Relaxed point defects in Cu2ZnSiTe3S (Cm)

Each is one defect in a periodic cell, named by the atoms that it adds and removes. Nearby atoms may have rearranged, and its site needn't be the most stable one. Unless it was free, the lattice is the bulk crystal's, which may come from another functional.

One S vacancy (Cu12S5Si6Te18Zn6, charge +2), relaxed in r2SCAN:
47
Lattice="3.9906 -8.2361 -5.7614 4.1595 -8.2361 5.7606 -8.1501 -8.2361 0.0008" pbc="T T T"
S -0.15 -12.359 -4.422
Si -1.906 -12.352 -3.116
Zn 1.8 -12.389 -3.052
Si 2.045 -8.247 -3.001
Zn -1.445 -16.486 -2.609
Te -2.011 -10.339 -1.568
Te -5.978 -10.215 -1.569
Te -2.131 -18.665 -1.494
Te 2.03 -18.465 -1.528
Te 2.052 -14.506 -1.526
Te 6.049 -14.372 -1.538
Te -2.133 -14.297 -1.506
Te 1.979 -10.27 -1.499
Te 1.974 -6.228 -1.492
Te -2.008 -6.129 -1.543
Cu 0.082 -22.294 -0.484
Cu 0.047 -2.376 -0.461
Cu -0.043 -14.638 -0.066
Cu 4.023 -18.718 0.049
Cu -0.061 -18.294 -0.049
Cu -4.188 -14.196 0.035
Cu -4.005 -10.521 0.039
Cu 3.957 -10.528 0.046
Cu -0.062 -10.116 0.039
Cu -4.007 -5.963 0.044
Cu 4.034 -14.223 0.062
Cu -0.053 -6.36 0.069
Te 0.122 -20.54 1.236
Te -3.935 -16.484 1.186
Te 0.152 -12.392 1.16
Te -3.793 -8.249 1.194
S -0.09 -16.461 1.294
Te 4.17 -16.482 1.266
S 0.014 -8.25 1.324
Te 0.108 -4.127 1.263
S -4.124 -12.357 1.359
S 3.99 -12.362 1.375
Si -1.834 -16.464 2.616
Zn 1.839 -16.455 2.657
Si -5.89 -12.373 2.661
Si 2.22 -12.354 2.666
Zn 5.986 -12.358 2.687
Zn -2.102 -12.325 2.652
Si -1.716 -8.251 2.67
Zn 2.005 -8.24 2.651
Te -1.79 -14.457 4.163
Te 2.032 -10.348 4.214

One S vacancy (Cu12S5Si6Te18Zn6, charge -2), loosely relaxed in r2SCAN:
47
Lattice="3.9906 -8.2361 -5.7614 4.1595 -8.2361 5.7606 -8.1501 -8.2361 0.0008" pbc="T T T"
Cu -3.682 -15.037 -5.309
Cu 3.877 -9.14 -4.771
S -0.15 -12.351 -4.43
Zn -2.441 -16.305 -3.578
Si 2.152 -8.456 -3.402
Si -1.885 -12.367 -3.076
Zn 1.889 -12.349 -3.106
Te 2.045 -6.396 -1.69
Te -2.051 -18.498 -1.645
Te 2.05 -18.509 -1.614
Te 2.091 -14.494 -1.593
Te -2.002 -14.396 -1.582
Te -2.079 -10.378 -1.505
Te 1.967 -10.26 -1.532
Te -6.191 -10.237 -1.536
Te -2.027 -6.089 -1.529
Te 6.26 -14.323 -1.425
Cu 4.067 -18.739 -0.062
Cu -0.049 -18.406 -0.078
Cu -4.114 -14.222 -0.103
Cu 4.065 -10.538 -0.07
Cu 0.022 -14.658 -0.045
Cu 4.109 -14.234 -0.025
Cu -4.153 -10.545 -0.01
Cu -0.031 -10.048 0.032
Cu 0.061 -6.304 -0.03
Cu -4.078 -5.967 -0.005
Te 0.186 -20.739 1.181
Te -3.937 -16.497 1.177
Te 3.991 -16.508 1.217
Te 0.142 -12.386 1.197
Te -3.821 -8.262 1.19
Te 0.167 -3.894 1.171
S -0.086 -16.537 1.288
S -4.188 -12.408 1.322
S 3.997 -12.358 1.33
S 0.064 -8.175 1.363
Si -1.818 -16.543 2.626
Zn -2.159 -12.407 2.619
Si -1.738 -8.252 2.602
Zn 1.849 -16.477 2.697
Zn 6.043 -12.401 2.688
Si -5.922 -12.35 2.705
Si 2.25 -12.314 2.685
Zn 2.038 -8.222 2.776
Te -1.928 -14.538 4.188
Te 2.233 -10.356 4.328

One S vacancy (Cu12S5Si6Te18Zn6, charge -1, atomic moments summing to 0.6 μB), loosely relaxed in r2SCAN:
47
Lattice="3.9906 -8.2361 -5.7614 4.1595 -8.2361 5.7606 -8.1501 -8.2361 0.0008" pbc="T T T"
Cu 3.884 -9.214 -4.813
S -0.144 -12.355 -4.438
Zn -2.446 -16.331 -3.552
Si 2.226 -8.4 -3.329
Si -1.89 -12.379 -3.099
Zn 1.882 -12.36 -3.102
Te -2.061 -18.485 -1.667
Te 2.039 -18.491 -1.578
Te 2.088 -14.494 -1.57
Te -2.013 -14.416 -1.611
Te 2.059 -6.368 -1.645
Te -2.019 -6.104 -1.56
Te 6.244 -14.329 -1.451
Te -2.067 -10.386 -1.531
Te 1.984 -10.255 -1.535
Te -6.2 -10.228 -1.502
Cu 4.072 -18.74 -0.053
Cu -0.069 -18.386 -0.068
Cu -4.084 -14.219 -0.083
Cu 4.071 -10.526 -0.071
Cu 0.014 -14.656 -0.034
Cu 4.12 -14.225 -0.02
Cu -4.134 -10.545 -0.031
Cu -0.033 -10.059 0.023
Cu 0.034 -6.318 -0.033
Cu -4.055 -5.957 -0.029
Cu 0.361 -23.303 0.418
Te 0.159 -20.736 1.181
Te -3.933 -16.493 1.183
Te 4.111 -16.504 1.208
Te 0.135 -12.38 1.2
Te -3.848 -8.256 1.164
Te 0.17 -3.928 1.178
S -0.089 -16.532 1.314
S -4.157 -12.398 1.321
S 4.011 -12.351 1.325
S 0.014 -8.186 1.354
Zn -2.156 -12.384 2.648
Si -1.78 -8.248 2.628
Si -1.83 -16.53 2.654
Zn 1.893 -16.492 2.667
Zn 6.038 -12.386 2.699
Si -5.899 -12.346 2.692
Si 2.266 -12.318 2.67
Zn 2.01 -8.223 2.74
Te -1.94 -14.527 4.23
Te 2.207 -10.359 4.297

One Te vacancy (Cu12S6Si6Te17Zn6, charge +2), relaxed in r2SCAN:
47
Lattice="3.9906 -8.2361 -5.7614 4.1595 -8.2361 5.7606 -8.1501 -8.2361 0.0008" pbc="T T T"
S -4.033 -16.252 -4.397
S -0.151 -12.374 -4.405
Si 2.345 -9.069 -3.823
Si -1.908 -12.366 -3.084
Zn -2.053 -16.493 -3.049
Zn 1.855 -12.476 -3.046
Te 6.135 -14.346 -1.56
Te 2.02 -10.24 -1.613
Te -1.854 -6.135 -1.603
Te -2.02 -18.595 -1.518
Te 1.997 -18.503 -1.508
Te 2.004 -14.56 -1.482
Te -2.135 -14.352 -1.525
Te -2.079 -10.368 -1.54
Te -6.228 -10.179 -1.434
Cu 0.057 -22.792 -0.133
Cu 4.08 -14.179 -0.084
Cu 4.036 -10.542 -0.099
Cu 3.994 -18.757 0.032
Cu -0.107 -14.649 0.017
Cu -4.131 -10.448 -0.022
Cu -0.062 -10.087 -0.036
Cu -3.912 -5.949 -0.045
Cu -0.04 -18.33 0.062
Cu -0.203 -1.709 0.147
Cu -0.283 -6.355 0.347
Cu -3.734 -14.158 0.389
Te 0.116 -20.623 1.234
Te -3.981 -16.515 1.187
Te 4.286 -16.453 1.173
Te 0.212 -12.347 1.164
Te -3.884 -8.209 1.197
Te 0.187 -4.086 1.225
S 4.035 -12.365 1.283
S -0.104 -16.483 1.386
S -4.112 -12.244 1.37
S -0.052 -8.29 1.372
Zn -2.145 -20.122 2.398
Zn -2.054 -12.326 2.644
Si 2.306 -12.345 2.642
Zn 1.935 -16.517 2.664
Si -1.868 -16.433 2.693
Si -5.855 -12.339 2.689
Si -1.819 -8.295 2.702
Zn 1.959 -8.237 2.681
Te -1.837 -14.428 4.212
Te 2.069 -10.379 4.232

One Te vacancy (Cu12S6Si6Te17Zn6, charge -2), relaxed in r2SCAN:
47
Lattice="3.9906 -8.2361 -5.7614 4.1595 -8.2361 5.7606 -8.1501 -8.2361 0.0008" pbc="T T T"
S 3.999 -8.266 -4.585
S -0.098 -12.356 -4.455
Si -1.926 -12.337 -3.205
Si 2.249 -8.022 -3.226
Zn -2.241 -16.445 -3.149
Zn 1.883 -12.242 -3.096
Te -6.088 -10.396 -1.768
Te 1.955 -14.427 -1.587
Te -2.245 -14.303 -1.56
Te -2.03 -10.349 -1.59
Te 2.035 -10.077 -1.628
Te -1.798 -6.071 -1.569
Te -2.056 -18.526 -1.502
Te 2.011 -18.413 -1.533
Te 6.1 -14.28 -1.531
Zn 2.202 -6.359 -1.475
Cu 0.103 -1.825 -0.203
Cu 4.085 -18.754 -0.062
Cu -0.154 -14.583 -0.063
Cu -4.161 -10.442 -0.099
Cu -0.003 -10.001 -0.068
Cu -3.945 -5.933 -0.115
Cu 0.046 -22.802 -0.039
Cu 3.976 -14.163 -0.042
Cu 3.976 -10.45 -0.01
Cu -0.016 -18.321 0.062
Cu -4.29 -14.094 0.144
Cu 0.317 -6.253 0.055
Te 4.231 -16.472 1.115
Te -3.92 -16.406 1.206
Te 0.081 -12.304 1.173
Te -3.943 -8.201 1.156
Te 0.144 -4.009 1.209
Te 0.11 -20.597 1.271
S -0.04 -16.412 1.333
S 3.951 -12.314 1.274
S -0.039 -8.152 1.3
S -4.157 -12.215 1.385
Si 2.273 -12.328 2.546
Zn 2.014 -16.435 2.617
Si -1.83 -8.189 2.62
Zn 1.963 -8.172 2.649
Si -1.791 -16.52 2.694
Si -5.914 -12.267 2.69
Zn -2.129 -12.307 2.687
Te -1.89 -14.454 4.196
Te 2.125 -10.348 4.154

One Cu vacancy (Cu11S6Si6Te18Zn6, charge -1), loosely relaxed in r2SCAN:
47
Lattice="3.9906 -8.2361 -5.7614 4.1595 -8.2361 5.7606 -8.1501 -8.2361 0.0008" pbc="T T T"
S -0.136 -12.347 -4.423
S 3.901 -8.232 -4.398
Zn -2.261 -16.46 -3.095
Zn 1.884 -12.36 -3.096
Si -1.917 -12.335 -3.124
Si 2.208 -8.275 -3.087
Te 2.032 -18.471 -1.552
Te -6.104 -10.229 -1.565
Te -2.021 -18.579 -1.544
Te 2.086 -14.485 -1.532
Te -2.019 -14.324 -1.539
Te 6.248 -14.291 -1.493
Te -2.037 -10.356 -1.534
Te 2.031 -10.25 -1.505
Te 2.04 -6.254 -1.545
Te -2.056 -6.09 -1.535
Cu -4.152 -5.94 -0.053
Cu 4.07 -18.739 -0.017
Cu -0.005 -18.354 0.04
Cu 0.017 -14.615 -0.011
Cu -4.084 -14.183 -0.011
Cu 4.148 -14.195 -0.04
Cu -4.097 -10.498 0.002
Cu 4.086 -10.506 0.002
Cu -0.021 -10.067 0.018
Cu -0.013 -6.385 -0.012
Cu -0.007 -1.811 0.003
Te 0.201 -20.668 1.142
Te -3.91 -16.469 1.198
Te 4.239 -16.48 1.217
Te 0.147 -12.359 1.221
Te -3.941 -8.219 1.205
Te 0.142 -4.108 1.19
S -0.035 -16.471 1.326
S 4.037 -12.361 1.34
S -4.148 -12.342 1.348
S -0.047 -8.218 1.356
Zn 6.114 -12.356 2.624
Zn 1.971 -16.463 2.67
Si -1.786 -16.441 2.661
Si -5.912 -12.364 2.674
Zn -2.119 -12.424 2.708
Si 2.276 -12.341 2.657
Si -1.82 -8.238 2.656
Zn 1.981 -8.15 2.708
Te 2.136 -10.339 4.212
Te -2.049 -14.533 4.26

One Si vacancy (Cu12S6Si5Te18Zn6, charge -4), loosely relaxed in r2SCAN:
47
Lattice="3.9906 -8.2361 -5.7614 4.1595 -8.2361 5.7606 -8.1501 -8.2361 0.0008" pbc="T T T"
S -4.103 -16.482 -4.522
S -0.138 -12.33 -4.397
Zn -2.312 -16.494 -3.21
Si -1.897 -12.35 -3.097
Zn 1.887 -12.2 -2.924
Te 2.055 -14.466 -1.575
Te -2.062 -14.354 -1.554
Te -6.068 -10.261 -1.618
Te 2.051 -10.085 -1.588
Te 2.053 -6.379 -1.606
Te -2.053 -18.602 -1.525
Te 2.062 -18.462 -1.547
Te 6.106 -14.346 -1.498
Te -2.017 -10.36 -1.532
Te -2.028 -6.115 -1.512
Cu -0.012 -14.617 -0.05
Cu 0.045 -22.89 -0.012
Cu -0.012 -18.325 -0.011
Cu -4.202 -14.138 -0.046
Cu 3.941 -10.57 -0.02
Cu -4.072 -10.51 -0.012
Cu 0.081 -10.092 -0.032
Cu 0.096 -6.359 -0.009
Cu -4.086 -5.929 0.002
Cu 0.095 -1.837 -0.023
Cu 4.055 -18.642 0.081
Cu 4.008 -14.288 0.073
Te 0.166 -20.603 1.207
Te -3.935 -16.472 1.165
Te 0.141 -12.367 1.211
Te -3.903 -8.242 1.218
Te 0.131 -4.113 1.238
S -0.074 -16.459 1.319
Te 4.229 -16.465 1.341
S -0.035 -8.242 1.336
S 3.998 -12.378 1.374
S -4.141 -12.343 1.363
Zn 2.008 -16.467 2.544
Si -1.833 -16.474 2.635
Si -1.786 -8.232 2.649
Si -5.915 -12.359 2.676
Si 2.254 -12.36 2.69
Zn -2.109 -12.335 2.654
Zn 1.982 -8.237 2.676
Zn 6.014 -12.518 2.799
Te -1.929 -14.464 4.181
Te 2.146 -10.36 4.268

One Si vacancy (Cu12S6Si5Te18Zn6, charge -3, atomic moments summing to 0.7 μB), loosely relaxed in r2SCAN:
47
Lattice="3.9906 -8.2361 -5.7614 4.1595 -8.2361 5.7606 -8.1501 -8.2361 0.0008" pbc="T T T"
S -4.1 -16.511 -4.508
S -0.137 -12.331 -4.406
Zn -2.296 -16.483 -3.205
Si -1.892 -12.355 -3.097
Zn 1.904 -12.197 -2.99
Te 2.065 -14.443 -1.55
Te -6.052 -10.286 -1.626
Te 2.061 -6.418 -1.595
Te -2.05 -18.596 -1.53
Te 2.058 -18.453 -1.539
Te 6.12 -14.351 -1.486
Te -2.061 -14.348 -1.547
Te -2.033 -10.349 -1.544
Te 1.996 -10.089 -1.543
Te -2.027 -6.105 -1.528
Cu 0.074 -22.917 -0.009
Cu -0.014 -18.334 -0.003
Cu -0.013 -14.61 -0.046
Cu -4.202 -14.136 -0.039
Cu -4.07 -10.507 0.001
Cu 3.951 -10.546 -0.037
Cu 0.016 -10.086 0.003
Cu 0.098 -6.373 -0.024
Cu -4.077 -5.93 -0.002
Cu 0.117 -1.834 -0.041
Cu 4.062 -18.649 0.07
Cu 4.029 -14.284 0.09
Te 0.173 -20.62 1.198
Te -3.937 -16.459 1.18
Te 0.143 -12.357 1.204
Te -3.908 -8.232 1.214
Te 0.133 -4.119 1.215
S -0.086 -16.459 1.31
Te 4.225 -16.486 1.347
S 4.01 -12.364 1.358
S -4.155 -12.344 1.367
S -0.053 -8.229 1.357
Zn 1.987 -16.455 2.534
Si -1.834 -16.487 2.637
Si -5.925 -12.361 2.687
Zn -2.131 -12.32 2.656
Si 2.264 -12.343 2.69
Si -1.808 -8.214 2.663
Zn 1.977 -8.234 2.685
Zn 6.042 -12.544 2.765
Te -1.913 -14.471 4.175
Te 2.152 -10.354 4.27

One interstitial S atom (Cu12S7Si6Te18Zn6, charge -2), loosely relaxed in r2SCAN:
49
Lattice="3.9906 -8.2361 -5.7614 4.1595 -8.2361 5.7606 -8.1501 -8.2361 0.0008" pbc="T T T"
S -0.186 -12.397 -4.424
S 3.99 -8.216 -4.343
Zn 1.89 -12.366 -3.226
Si -1.896 -12.344 -3.115
Si 2.208 -8.263 -3.07
Zn -2.221 -16.458 -2.927
Te 6.257 -14.533 -1.709
Te -6.209 -10.189 -1.675
Te 2.053 -14.48 -1.606
Te -2.076 -10.329 -1.563
Te 1.982 -10.313 -1.629
Te 1.981 -18.453 -1.518
Te -1.995 -14.244 -1.488
Te -1.998 -5.96 -1.515
Te -2.113 -18.639 -1.383
Te 2.093 -6.292 -1.447
Cu 4.187 -14.444 -0.264
Cu -4.064 -13.711 -0.071
Cu 3.962 -11.109 -0.13
Cu -4.199 -10.412 -0.131
Cu 0.023 -22.902 0
Cu 0.088 -14.607 0.029
Cu -0.078 -10.152 -0.015
Cu -0.026 -6.414 0.021
Cu -4.033 -5.976 -0.014
Cu 0.014 -1.78 0.04
Cu -0.026 -18.3 0.059
Cu 3.834 -18.73 0.205
Te -3.444 -15.969 0.959
Te 0.14 -20.627 1.206
Te -4.047 -8.217 1.232
Te 0.241 -4.117 1.204
Te 4.228 -16.491 1.285
S 4.141 -12.862 1.349
Te 0.157 -12.359 1.258
S -0.188 -8.283 1.337
S 0.175 -16.458 1.378
S -4.118 -12.096 1.438
S 3.055 -10.103 1.687
Si -1.675 -16.353 2.551
Si 2.409 -11.969 2.587
Si -1.924 -8.263 2.642
Si -5.865 -12.353 2.728
Zn -2.072 -12.373 2.691
Zn 6.033 -12.444 2.659
Zn 2.064 -16.333 2.81
Zn 1.72 -8.587 2.763
Te -1.888 -14.481 4.262
Te 1.955 -10.442 4.673

One interstitial S atom (Cu12S7Si6Te18Zn6, charge -1, atomic moments summing to 0.7 μB), loosely relaxed in r2SCAN:
49
Lattice="3.9906 -8.2361 -5.7614 4.1595 -8.2361 5.7606 -8.1501 -8.2361 0.0008" pbc="T T T"
S -0.176 -12.423 -4.391
S 3.993 -8.218 -4.344
Zn 1.894 -12.357 -3.143
Si -1.903 -12.35 -3.09
Si 2.211 -8.246 -3.076
Zn -2.184 -16.476 -2.978
Te 6.26 -14.529 -1.69
Te 2.08 -14.491 -1.577
Te -2.086 -10.338 -1.551
Te 2.008 -10.258 -1.573
Te -6.226 -10.204 -1.643
Te -1.99 -5.954 -1.555
Te -2.038 -18.678 -1.481
Te 1.982 -18.46 -1.536
Te -1.973 -14.287 -1.489
Te 2.055 -6.265 -1.489
Cu 4.207 -14.409 -0.194
Cu -4.075 -13.881 -0.094
Cu -4.206 -10.448 -0.108
Cu -4.044 -5.961 -0.06
Cu 0.042 -22.904 0.001
Cu 0.104 -14.615 0.038
Cu 4.036 -10.732 -0.021
Cu -0.082 -10.127 -0.02
Cu -0.038 -6.4 0.014
Cu -0.008 -18.317 0.056
Cu -0.03 -1.798 0.059
Cu 3.789 -18.747 0.261
Te -3.393 -16.193 0.819
Te 0.155 -20.633 1.209
Te 0.179 -12.347 1.232
Te -4.024 -8.223 1.188
Te 0.212 -4.127 1.214
Te 4.233 -16.475 1.281
S 4.146 -12.692 1.251
S -0.205 -8.268 1.327
S 0.172 -16.471 1.374
S -4.107 -12.208 1.367
S 3.038 -9.997 1.881
Si -1.663 -16.427 2.559
Zn 6.025 -12.412 2.628
Si 2.39 -11.992 2.596
Si -1.935 -8.255 2.642
Si -5.852 -12.412 2.672
Zn -2.066 -12.357 2.664
Zn 2.059 -16.351 2.805
Zn 1.578 -8.534 2.855
Te -1.91 -14.496 4.198
Te 1.906 -10.451 4.703

One interstitial S atom (Cu12S7Si6Te18Zn6, charge -3, atomic moments summing to 0.6 μB), loosely relaxed in r2SCAN:
49
Lattice="3.9906 -8.2361 -5.7614 4.1595 -8.2361 5.7606 -8.1501 -8.2361 0.0008" pbc="T T T"
S -4.019 -16.441 -4.424
S -0.196 -12.41 -4.431
Zn 1.86 -12.374 -3.196
Si -1.896 -12.337 -3.116
Si 2.27 -8.285 -3.108
Zn -2.19 -16.446 -2.953
Te 6.25 -14.529 -1.701
Te -6.202 -10.197 -1.705
Te 2.049 -14.488 -1.612
Te 1.946 -10.385 -1.584
Te -2.082 -10.32 -1.559
Te 1.97 -18.48 -1.524
Te -1.997 -14.237 -1.487
Te -2.002 -5.951 -1.494
Te -2.129 -18.618 -1.372
Te 2.075 -6.238 -1.423
Cu 4.178 -14.47 -0.256
Cu -4.083 -13.651 -0.103
Cu 3.934 -11.151 -0.145
Cu -4.206 -10.434 -0.138
Cu 0.048 -22.875 -0.018
Cu 0.089 -14.606 0.025
Cu -0.097 -10.17 0.015
Cu -4.041 -6.001 0.001
Cu 0.049 -1.795 0.024
Cu -0.033 -18.293 0.06
Cu -0.029 -6.393 0.051
Cu 3.829 -18.742 0.2
Te -3.461 -15.933 0.941
Te 0.144 -20.619 1.205
Te -4.024 -8.239 1.236
Te 0.217 -4.098 1.244
Te 4.135 -16.502 1.287
S 4.153 -12.88 1.344
Te 0.144 -12.371 1.279
S -0.17 -8.286 1.333
S 0.162 -16.45 1.378
S -4.122 -12.084 1.462
S 3.093 -10.104 1.692
Si -1.699 -16.352 2.533
Si 2.415 -11.958 2.595
Si -1.904 -8.278 2.648
Zn 6.029 -12.456 2.661
Zn -2.065 -12.376 2.699
Si -5.875 -12.339 2.743
Zn 1.75 -8.581 2.743
Zn 2.043 -16.313 2.816
Te -1.877 -14.483 4.247
Te 1.958 -10.41 4.681

One interstitial Te atom (Cu12S6Si6Te19Zn6, charge -2), loosely relaxed in r2SCAN:
49
Lattice="3.9906 -8.2361 -5.7614 4.1595 -8.2361 5.7606 -8.1501 -8.2361 0.0008" pbc="T T T"
S -0.545 -12.39 -4.447
S 3.917 -8.168 -4.31
Zn 1.807 -12.083 -3.602
Si -2.178 -12.465 -3.094
Si 2.125 -8.196 -3.061
Zn -2.288 -16.544 -2.978
Te 1.999 -14.313 -1.822
Te 6.016 -14.406 -1.705
Te 2.06 -18.391 -1.649
Te -2.049 -10.453 -1.573
Te 2.006 -10.26 -1.624
Te -6.072 -10.231 -1.648
Te -2.151 -6.107 -1.621
Te -2.031 -18.666 -1.479
Te -2.106 -14.405 -1.492
Te 2.005 -6.241 -1.439
Cu -0.106 -23.105 -0.245
Cu 0.089 -14.794 -0.186
Cu 0.054 -18.444 -0.067
Cu 3.944 -14.106 -0.133
Cu 0.09 -1.583 -0.122
Cu -4.077 -10.475 -0.029
Cu 3.997 -10.535 0.03
Cu -0.15 -6.118 -0.042
Cu -4.168 -5.972 -0.025
Cu -4.098 -14.154 0.061
Cu 0.026 -10.176 0.065
Cu 3.754 -18.596 0.215
S -0.664 -8.093 0.917
Te -0.049 -20.75 1.127
Te 0.125 -12.595 1.068
S 0.183 -16.576 1.246
Te -3.651 -16.462 1.164
Te 4.201 -16.32 1.207
Te -4.219 -8.231 1.205
Te 0.511 -3.991 1.246
S -3.915 -12.303 1.345
S 3.937 -12.384 1.364
Te 1.528 -9.725 2.366
Si -1.572 -16.464 2.506
Si -2.03 -8.145 2.499
Zn 5.914 -12.443 2.629
Zn -1.931 -12.326 2.616
Zn 2.036 -16.509 2.736
Si -5.629 -12.365 2.671
Si 2.134 -12.131 2.709
Zn 3.389 -8.482 3.655
Te -1.95 -14.506 4.127
Te 2.106 -11.058 5.371

One interstitial Te atom (Cu12S6Si6Te19Zn6, charge -1, atomic moments summing to 0.7 μB), loosely relaxed in r2SCAN:
49
Lattice="3.9906 -8.2361 -5.7614 4.1595 -8.2361 5.7606 -8.1501 -8.2361 0.0008" pbc="T T T"
S -0.296 -12.409 -4.397
S 3.909 -8.151 -4.312
Zn 1.848 -12.273 -3.235
Si -2.03 -12.467 -3.096
Si 2.123 -8.2 -3.054
Zn -2.279 -16.532 -3.003
Te 2.014 -14.444 -1.678
Te -2.154 -6.09 -1.709
Te 2.073 -18.43 -1.636
Te 5.99 -14.394 -1.636
Te -2.056 -10.446 -1.585
Te -6.042 -10.231 -1.648
Te -2.022 -18.642 -1.488
Te -2.116 -14.409 -1.493
Te 2.013 -10.223 -1.546
Te 1.988 -6.223 -1.464
Cu -0.087 -23.055 -0.225
Cu 0.065 -18.453 -0.071
Cu 0.018 -14.812 -0.144
Cu -0.194 -6.081 -0.099
Cu -4.12 -5.967 -0.054
Cu 0.127 -1.517 -0.138
Cu 3.969 -14.141 -0.022
Cu -4.079 -10.495 -0.017
Cu 4.051 -10.494 0.012
Cu -0.045 -10.157 0.037
Cu -4.13 -14.168 0.057
Cu 3.861 -18.695 0.172
S -0.684 -8.057 0.876
Te 0.063 -12.587 1.043
Te 0.075 -20.739 1.136
S 0.163 -16.594 1.25
Te -3.672 -16.452 1.204
Te 4.228 -16.403 1.194
Te -4.197 -8.229 1.189
Te 0.295 -3.96 1.243
S 3.962 -12.334 1.347
S -4.052 -12.32 1.353
Te 1.395 -9.663 2.328
Si -1.567 -16.463 2.529
Si -2.022 -8.183 2.498
Zn 5.975 -12.424 2.613
Zn -2.029 -12.341 2.608
Si 2.13 -12.102 2.612
Zn 2.043 -16.516 2.697
Si -5.771 -12.371 2.691
Zn 3.335 -8.44 3.62
Te -1.939 -14.496 4.142
Te 2.196 -10.962 5.049

One interstitial Zn atom (Cu12S6Si6Te18Zn7, charge +1, atomic moments summing to 0.6 μB), relaxed in r2SCAN:
49
Lattice="3.9906 -8.2361 -5.7614 4.1595 -8.2361 5.7606 -8.1501 -8.2361 0.0008" pbc="T T T"
S -0.169 -12.387 -4.396
S 3.989 -8.251 -4.379
Si -1.922 -12.417 -3.071
Zn 1.88 -12.353 -3.125
Si 2.21 -8.26 -3.08
Zn -2.17 -16.493 -3.017
Te 2.064 -18.499 -1.58
Te 2.071 -14.484 -1.592
Te 6.044 -14.372 -1.558
Te -6.027 -10.246 -1.615
Te -2.034 -18.616 -1.469
Te -2.044 -14.383 -1.461
Te -2.05 -10.406 -1.537
Te 2.042 -10.254 -1.544
Te 2.045 -6.267 -1.531
Te -2.053 -6.106 -1.529
Cu 0.02 -22.905 -0.067
Cu 0.012 -1.819 -0.075
Cu 0.052 -18.357 -0.027
Cu 0.063 -14.625 -0.038
Cu -4.119 -14.225 0.048
Cu 4.018 -14.228 0.04
Cu -4.076 -10.52 0.021
Cu 4.034 -10.514 0.034
Cu -0.021 -10.117 -0.04
Cu -0.024 -6.368 -0.028
Cu -4.087 -5.979 0.028
Cu 4.014 -18.769 0.058
Te 0.151 -20.645 1.184
S 0.278 -16.489 1.243
Te 4.302 -16.499 1.201
Te 0.165 -12.372 1.18
Te -4.001 -8.26 1.208
S -0.223 -8.246 1.243
Te 0.162 -4.106 1.17
S -4.141 -12.36 1.349
S 4.009 -12.373 1.345
Te 4.046 -8.261 1.273
Si -1.561 -16.509 2.423
Zn -2.11 -12.368 2.622
Si 2.254 -12.383 2.645
Zn 6.029 -12.421 2.64
Si -1.902 -8.258 2.645
Zn 1.668 -8.258 2.555
Zn 2.129 -16.493 2.703
Si -5.889 -12.329 2.662
Zn -4 -16.482 3.973
Te -1.861 -14.522 4.144
Te 2.05 -10.368 4.221

One interstitial Si atom (Cu12S6Si7Te18Zn6, charge +4), loosely relaxed in r2SCAN:
49
Lattice="3.9906 -8.2361 -5.7614 4.1595 -8.2361 5.7606 -8.1501 -8.2361 0.0008" pbc="T T T"
S 3.931 -8.279 -4.456
S -0.124 -12.351 -4.398
Zn -2.275 -16.511 -3.07
Zn -5.984 -12.589 -3.065
Si -1.884 -12.394 -3.095
Zn 1.896 -12.358 -3.105
Si 2.221 -8.297 -3.088
Te 2.125 -18.49 -1.575
Te 2.072 -14.475 -1.565
Te -2.062 -10.376 -1.567
Te -5.97 -10.214 -1.622
Te -2.016 -18.582 -1.451
Te -2.046 -14.38 -1.548
Te 6.131 -14.296 -1.52
Te 2.079 -10.265 -1.506
Te 2.019 -6.348 -1.469
Te -2.081 -6.172 -1.489
Cu -4.098 -13.878 -0.172
Cu 0.011 -14.657 -0.09
Cu -0.017 -10.105 -0.061
Cu 0.018 -1.855 -0.109
Cu 0.02 -22.914 -0.009
Cu 0.09 -18.332 -0.043
Cu 4.088 -14.185 -0.022
Cu -0.05 -6.372 0.027
Cu -3.927 -10.539 0.128
Cu -4.086 -5.961 0.059
Cu 3.944 -18.681 0.164
Cu 4.078 -10.482 0.158
Te 0.226 -20.622 1.127
Te 0.047 -12.401 1.099
Te 0.134 -4.101 1.148
Te 4.27 -16.423 1.242
Te -4.004 -8.25 1.243
S 0.074 -16.463 1.256
Te -3.877 -16.352 1.261
S -0.165 -8.258 1.253
S -4.147 -12.345 1.434
S 3.945 -12.394 1.492
Si -1.597 -16.336 2.612
Si 4.182 -10.314 2.65
Zn 2.008 -16.488 2.656
Si 1.999 -12.522 2.664
Zn -2.101 -12.385 2.678
Si -5.958 -12.3 2.687
Si -1.859 -8.238 2.651
Zn 1.658 -8.033 2.654
Te 2.028 -10.317 4.109
Te -1.909 -14.469 4.255

One interstitial Si atom (Cu12S6Si7Te18Zn6, charge +3, atomic moments summing to 0.7 μB), relaxed in r2SCAN:
49
Lattice="3.9906 -8.2361 -5.7614 4.1595 -8.2361 5.7606 -8.1501 -8.2361 0.0008" pbc="T T T"
S -0.119 -12.354 -4.401
S 3.944 -8.28 -4.44
Zn -2.244 -16.511 -3.067
Si -1.88 -12.382 -3.099
Zn 1.903 -12.359 -3.102
Si 2.219 -8.294 -3.093
Te 2.084 -18.479 -1.564
Te 2.046 -14.476 -1.56
Te -2.045 -10.377 -1.557
Te -5.965 -10.208 -1.566
Te -2.034 -18.592 -1.461
Te -2.044 -14.368 -1.549
Te 6.136 -14.305 -1.523
Te 2.059 -10.262 -1.513
Te 2.009 -6.33 -1.491
Te -2.066 -6.174 -1.496
Cu -4.107 -13.901 -0.164
Cu -0.002 -14.649 -0.062
Cu 0.003 -1.86 -0.093
Cu 0.013 -22.918 -0.006
Cu 0.048 -18.327 -0.028
Cu 4.07 -14.226 -0.047
Cu -0.02 -10.09 -0.038
Cu -0.045 -6.375 0.029
Cu -4.092 -5.951 0.029
Cu 3.945 -18.703 0.133
Cu -3.926 -10.514 0.128
Cu 4.054 -10.48 0.12
Te 0.219 -20.624 1.135
Te 0.063 -12.389 1.12
Te 4.269 -16.445 1.229
Te -3.885 -16.295 1.204
Te -3.978 -8.228 1.237
Te 0.145 -4.107 1.167
S 0.06 -16.465 1.276
S -0.135 -8.25 1.286
S 3.952 -12.441 1.434
S -4.151 -12.332 1.419
Si -1.635 -16.365 2.611
Si 4.184 -10.312 2.613
Zn -1.841 -20.757 2.724
Zn 2.013 -16.497 2.659
Si 2.054 -12.512 2.657
Zn -2.106 -12.375 2.677
Si -5.945 -12.311 2.689
Si -1.848 -8.238 2.661
Zn 1.736 -8.079 2.655
Te -1.926 -14.473 4.242
Te 2.027 -10.343 4.157
